Relaxed structures from a DFT study of the reaction Si3H8(g) → SiH(SiH3)2* + H* (dissociative adsorption) at two bonded surface atoms (bare Ge and bare Ge) on otherwise H-covered Ge(110)

They can include metastable forms and reference structures, such as a clean host or a free molecule. Learned potentials proposed many of the starting structures, and made any amorphous part.

A slab (Ge60H30Si3), relaxed in r2SCAN+rVV10 with the first 24 atoms held:
93
Lattice="12.0007 0 0 0 11.3144 0 0 0 27.5" pbc="T T F"
H 0 0.889 6
H 4 0.889 6
H 8.001 0.889 6
H 2 3.354 6
H 6 3.354 6
H 10.001 3.354 6
H 0 6.546 6
H 4 6.546 6
H 8.001 6.546 6
H 2 9.011 6
H 6 9.011 6
H 10.001 9.011 6
Ge 0 0 7.257
Ge 4 0 7.257
Ge 8.001 0 7.257
Ge 2 4.243 7.257
Ge 6 4.243 7.257
Ge 10.001 4.243 7.257
Ge 0 5.657 7.257
Ge 4 5.657 7.257
Ge 8.001 5.657 7.257
Ge 2 9.9 7.257
Ge 6 9.9 7.257
Ge 10.001 9.9 7.257
Ge 4.005 1.414 9.235
Ge 7.994 1.412 9.24
Ge 11.997 1.414 9.237
Ge 1.998 2.818 9.228
Ge 6 2.832 9.238
Ge 9.997 2.826 9.236
Ge 0 7.076 9.234
Ge 4.001 7.071 9.242
Ge 8.001 7.072 9.237
Ge 2.003 8.484 9.235
Ge 6.001 8.483 9.236
Ge 10 8.488 9.238
Ge 0.007 0.001 11.23
Ge 5.996 4.243 11.23
Ge 9.996 4.246 11.223
Ge 2.007 4.256 11.205
Ge 4.004 5.67 11.25
Ge 7.995 5.661 11.23
Ge 11.998 5.661 11.225
Ge 2.005 9.897 11.229
Ge 5.995 9.878 11.24
Ge 9.998 9.906 11.23
Ge 4.006 11.308 11.221
Ge 7.99 11.313 11.238
Ge 4.031 1.413 13.206
Ge 7.986 1.425 13.227
Ge 11.996 1.423 13.224
Ge 2.021 2.809 13.198
Ge 9.997 2.828 13.211
Ge 6.001 2.865 13.245
Ge 7.991 7.061 13.234
Ge 11.998 7.097 13.204
Ge 5.969 8.449 13.234
Ge 2.017 8.482 13.221
Ge 9.979 8.488 13.218
Ge 3.967 6.996 13.313
Ge 2.202 4.554 14.905
Ge 5.912 4.324 15.202
Ge 10.006 4.253 15.181
Ge 0.02 5.63 15.169
Ge 7.987 5.617 15.199
Ge 1.998 9.917 15.194
Ge 5.997 9.901 15.193
Ge 9.992 9.917 15.189
Ge 4.004 11.296 15.177
Ge 7.99 11.299 15.192
Ge 11.995 11.298 15.188
Ge 4.077 5.966 15.619
H 4.018 0.903 16.417
H 11.978 0.889 16.439
H 2.158 3.118 16.396
H 6.01 3.375 16.422
H 10.03 3.353 16.432
H 0.069 6.527 16.423
H 8.031 6.535 16.439
H 2.001 9.024 16.45
H 10.004 9.024 16.445
H 7.986 0.869 16.454
H 5.991 9.031 16.464
H 0.236 3.274 17.818
Si 1.717 3.15 17.86
H 1.968 11.26 18.139
H 2.135 6.27 18.533
H 4.16 4.933 18.801
Si 2.374 1.153 18.897
Si 2.687 4.967 18.971
H 3.844 1.161 19.092
H 1.714 1.141 20.229
H 2.368 4.761 20.41

A slab (Ge60H30Si3), relaxed in r2SCAN+rVV10 with the first 24 atoms held:
93
Lattice="12.0007 0 0 0 11.3144 0 0 0 27.5" pbc="T T F"
H 0 0.889 6
H 4 0.889 6
H 8.001 0.889 6
H 2 3.354 6
H 6 3.354 6
H 10.001 3.354 6
H 0 6.546 6
H 4 6.546 6
H 8.001 6.546 6
H 2 9.011 6
H 6 9.011 6
H 10.001 9.011 6
Ge 0 0 7.257
Ge 4 0 7.257
Ge 8.001 0 7.257
Ge 2 4.243 7.257
Ge 6 4.243 7.257
Ge 10.001 4.243 7.257
Ge 0 5.657 7.257
Ge 4 5.657 7.257
Ge 8.001 5.657 7.257
Ge 2 9.9 7.257
Ge 6 9.9 7.257
Ge 10.001 9.9 7.257
Ge 4.005 1.414 9.237
Ge 7.994 1.412 9.241
Ge 11.997 1.416 9.232
Ge 2 2.819 9.231
Ge 6 2.832 9.236
Ge 9.996 2.827 9.238
Ge 0.001 7.078 9.231
Ge 4.002 7.072 9.243
Ge 8.001 7.074 9.237
Ge 2.004 8.485 9.236
Ge 6.001 8.485 9.238
Ge 10 8.488 9.238
Ge 0.009 0 11.219
Ge 7.991 0.001 11.241
Ge 5.996 4.246 11.225
Ge 2.009 4.261 11.208
Ge 9.995 4.251 11.224
Ge 7.995 5.665 11.232
Ge 11.999 5.664 11.223
Ge 2.008 9.898 11.228
Ge 5.995 9.877 11.245
Ge 9.999 9.908 11.229
Ge 4.008 11.309 11.227
Ge 4.006 5.675 11.253
Ge 4.033 1.415 13.215
Ge 7.989 1.431 13.227
Ge 11.998 1.428 13.204
Ge 2.025 2.812 13.204
Ge 10 2.834 13.213
Ge 6.003 2.869 13.235
Ge 7.994 7.063 13.24
Ge 11.997 7.105 13.198
Ge 2.018 8.485 13.222
Ge 5.97 8.451 13.244
Ge 9.979 8.494 13.22
Ge 3.966 6.994 13.323
Ge 2.202 4.558 14.908
Ge 5.918 4.324 15.19
Ge 10.022 4.257 15.186
Ge 0.027 5.644 15.163
Ge 7.996 5.615 15.202
Ge 1.996 9.924 15.192
Ge 5.998 9.909 15.201
Ge 9.991 9.928 15.189
Ge 4.002 11.303 15.192
Ge 7.989 11.31 15.194
Ge 11.996 11.305 15.16
Ge 4.078 5.961 15.641
H 4.001 0.897 16.442
H 11.978 0.929 16.385
H 6.038 3.348 16.387
H 10.066 3.363 16.443
H 0.076 6.544 16.414
H 8.033 6.531 16.443
H 10.013 9.041 16.449
H 7.989 0.881 16.456
H 2.09 3.069 16.453
H 1.981 9.038 16.452
H 6 9.039 16.472
Si 2.033 3.197 17.971
H 1.181 4.389 18.234
H 1.685 0.052 18.324
H 4.848 4.72 18.441
H 4.99 2.299 18.687
H 11.616 1.237 18.817
Si 1.093 1.271 18.928
Si 4.153 3.501 18.918
H 1.462 1.315 20.369
H 3.894 3.631 20.376

A slab (Ge60H30Si3), relaxed in r2SCAN+rVV10 with the first 24 atoms held:
93
Lattice="12.0007 0 0 0 11.3144 0 0 0 27.5" pbc="T T F"
H 0 0.889 6
H 4 0.889 6
H 8.001 0.889 6
H 2 3.354 6
H 6 3.354 6
H 10.001 3.354 6
H 0 6.546 6
H 4 6.546 6
H 8.001 6.546 6
H 2 9.011 6
H 6 9.011 6
H 10.001 9.011 6
Ge 0 0 7.257
Ge 4 0 7.257
Ge 8.001 0 7.257
Ge 2 4.243 7.257
Ge 6 4.243 7.257
Ge 10.001 4.243 7.257
Ge 0 5.657 7.257
Ge 4 5.657 7.257
Ge 8.001 5.657 7.257
Ge 2 9.9 7.257
Ge 6 9.9 7.257
Ge 10.001 9.9 7.257
Ge -0.001 1.414 9.237
Ge 4.006 1.414 9.236
Ge 7.994 1.413 9.238
Ge 2.001 2.82 9.233
Ge 6 2.831 9.235
Ge 9.998 2.824 9.235
Ge 0.003 7.077 9.228
Ge 4.001 7.069 9.245
Ge 8.001 7.072 9.237
Ge 2.005 8.485 9.236
Ge 6 8.483 9.236
Ge 10.001 8.487 9.237
Ge 0.009 0 11.231
Ge 4.008 -0.001 11.228
Ge 7.99 0.002 11.234
Ge 5.998 4.24 11.228
Ge 9.997 4.241 11.223
Ge 2.009 4.252 11.22
Ge 7.998 5.659 11.228
Ge 11.998 5.656 11.213
Ge 2.01 9.899 11.228
Ge 5.996 9.882 11.237
Ge 9.998 9.913 11.222
Ge 4.008 5.666 11.255
Ge 4.033 1.409 13.225
Ge 7.989 1.421 13.226
Ge 11.994 1.412 13.232
Ge 2.016 2.798 13.218
Ge 9.998 2.825 13.215
Ge 6.006 2.861 13.241
Ge 7.999 7.065 13.226
Ge 11.993 7.111 13.17
Ge 2.021 8.476 13.212
Ge 5.98 8.453 13.228
Ge 9.98 8.501 13.21
Ge 3.981 7.003 13.312
Ge 2.164 4.568 14.904
Ge 11.995 5.669 15.134
Ge 5.93 4.32 15.195
Ge 10.008 4.261 15.176
Ge 7.992 5.629 15.193
Ge 2.001 9.898 15.188
Ge 6.007 9.893 15.192
Ge 9.996 9.916 15.192
Ge 0.005 11.289 15.198
Ge 4.006 11.275 15.188
Ge 7.995 11.298 15.193
Ge 4.078 5.943 15.602
H 4.002 0.853 16.444
H 6.067 3.369 16.406
H 10.062 3.382 16.442
H 8.034 6.544 16.434
H 0.029 6.578 16.376
H 2.001 9.004 16.444
H 9.998 9.012 16.44
H 0.011 0.875 16.451
H 7.99 0.871 16.452
H 6.012 9.009 16.454
H 1.811 3.45 16.557
H 3.923 2.968 17.577
Si 2.56 3.449 17.897
H 1.686 6.49 18.091
H 5.724 5.542 18.441
H 4.829 7.796 18.562
H 1.844 2.414 18.69
Si 2.559 5.583 18.877
Si 4.737 6.423 19.114
H 1.933 5.406 20.22
H 5.077 6.469 20.564
